Relaxed structures: Fm-3m PaN(100) on Fm-3m ZrC(100)

5 cells of PaN(100) on 5 of ZrC(100), with [03-1] along [01-3]; the film is strained by −4.7% and −4.7% in the plane and +4.3% along its normal. The learned potential PET-MAD placed the film on the substrate, for up to three pairs of terminations. DFT then relaxed up to 6 Å on each side of the interface, with the rest of the substrate held and the rest of the film rigid, and the same atoms of each slab alone.

The interface (25 C, 25 N, 25 Pa and 25 Zr atoms), relaxed in r2SCAN+rVV10:
100
Lattice="3.3272 6.6543 0 -6.6543 3.3272 0 0 0 35.84" pbc="T T F"
C -1.665 1.66 6.697
C -4.992 4.987 6.697
C -1.665 4.987 6.697
C 1.662 4.987 6.697
C -1.665 8.315 6.697
Zr -3.33 3.326 6.773
Zr -0.003 3.326 6.773
Zr -3.33 6.654 6.773
Zr -0.003 6.654 6.773
Zr 3.324 6.654 6.773
C -3.33 3.325 9.027
C -0.003 3.325 9.027
C -3.33 6.652 9.027
C -0.003 6.652 9.027
C 3.324 6.652 9.027
Zr -1.665 1.665 9.065
Zr -4.992 4.992 9.065
Zr -1.665 4.992 9.065
Zr 1.662 4.992 9.065
Zr -1.665 8.319 9.065
Zr 0 0 11.386
C -1.664 1.664 11.386
Zr -3.327 3.327 11.386
Zr 0 3.327 11.386
C -4.991 4.991 11.386
C -1.664 4.991 11.386
C 1.664 4.991 11.386
Zr -3.327 6.654 11.386
Zr 0 6.654 11.386
C -1.664 8.318 11.386
Zr -1.677 1.651 13.704
Zr -4.991 4.993 13.686
Zr -1.647 5.004 13.704
Zr 1.65 5.006 13.704
Zr -1.651 8.302 13.703
C 0 0.004 13.771
C -3.33 3.328 13.769
C 0.004 3.327 13.773
C -3.328 6.651 13.77
C 0.001 6.655 13.775
Zr -3.308 3.353 15.943
Zr -3.35 6.678 15.948
Zr -3.298 9.959 15.949
Zr -0.027 3.3 15.957
Zr 0.003 6.659 16.082
C -1.697 1.665 16.179
C -4.985 4.992 16.227
C -1.627 4.988 16.169
C 1.662 5.027 16.177
C -1.669 8.284 16.168
N 0.023 6.724 18.727
Pa -4.941 5.056 18.77
Pa -2.89 2.354 18.902
Pa -0.337 4.446 18.903
Pa 2.314 6.355 18.904
Pa -2.247 7.128 18.896
N -0.571 2.093 19.064
N -5.305 2.781 19.073
N -2.649 4.719 19.096
N -4.6 7.358 19.092
N -4.948 5.069 21.427
Pa 0.041 6.733 21.428
Pa -0.622 2.066 21.5
N -2.952 2.421 21.466
Pa -5.274 2.74 21.5
Pa 2.032 4.07 21.504
N -0.29 4.388 21.463
Pa -2.619 4.742 21.503
N 2.386 6.399 21.463
N -2.302 7.064 21.463
N -0.621 2.075 24.016
Pa -2.953 2.407 24.008
N -5.279 2.74 24.016
Pa -0.291 4.403 24.008
N -2.617 4.736 24.016
Pa -4.949 5.069 24.008
Pa 2.37 6.4 24.008
N 0.045 6.732 24.016
Pa -2.288 7.065 24.008
N -4.613 7.398 24.016
Pa -0.624 2.076 26.555
Pa -5.282 2.741 26.555
Pa -2.621 4.738 26.555
Pa 0.041 6.734 26.555
Pa -4.617 7.399 26.555
N -2.956 2.414 26.681
N -0.295 4.41 26.681
N -4.953 5.076 26.681
N 2.367 6.406 26.681
N -2.291 7.072 26.681
N -0.638 2.085 29.098
Pa -2.954 2.413 29.071
N -5.296 2.75 29.098
N 2.024 4.081 29.098
Pa -0.293 4.409 29.071
N -2.634 4.746 29.098
Pa -4.95 5.075 29.071
Pa 2.369 6.406 29.071
N 0.028 6.743 29.098
Pa -2.289 7.071 29.071

The strained slab of Fm-3m PaN(100) alone (25 N and 25 Pa atoms), relaxed in r2SCAN+rVV10:
50
Lattice="3.3272 6.6543 0 -6.6543 3.3272 0 0 0 24" pbc="T T F"
N -0.636 2.054 6.923
N -5.295 2.719 6.924
N 2.025 4.05 6.924
N -2.633 4.716 6.924
N 0.029 6.712 6.923
Pa -2.965 2.386 6.975
Pa -0.303 4.383 6.974
Pa -4.961 5.048 6.974
Pa 2.358 6.379 6.975
Pa -2.3 7.045 6.974
Pa -0.636 2.053 9.484
N -2.965 2.386 9.461
Pa -5.294 2.719 9.484
N -0.303 4.382 9.46
Pa -2.632 4.715 9.484
N -4.961 5.048 9.46
N 2.359 6.379 9.461
Pa 0.03 6.712 9.484
N -2.299 7.044 9.46
Pa -4.628 7.377 9.484
N -0.633 2.054 12.002
Pa -2.965 2.386 11.994
N -5.291 2.719 12.002
Pa -0.303 4.383 11.994
N -2.629 4.715 12.002
Pa -4.961 5.048 11.994
Pa 2.358 6.379 11.994
N 0.033 6.712 12.002
Pa -2.3 7.044 11.994
N -4.625 7.377 12.002
Pa -0.636 2.055 14.542
Pa -5.294 2.721 14.542
Pa 2.025 4.051 14.542
Pa -2.632 4.717 14.542
Pa 0.029 6.713 14.542
N -2.968 2.393 14.667
N -0.307 4.389 14.667
N -4.965 5.055 14.667
N 2.355 6.386 14.667
N -2.303 7.051 14.667
N -0.649 2.064 17.085
Pa -2.966 2.392 17.058
N -5.307 2.729 17.085
N 2.012 4.06 17.085
Pa -0.304 4.389 17.058
N -2.646 4.726 17.085
Pa -4.962 5.054 17.058
Pa 2.357 6.385 17.058
N 0.016 6.722 17.085
Pa -2.301 7.05 17.058
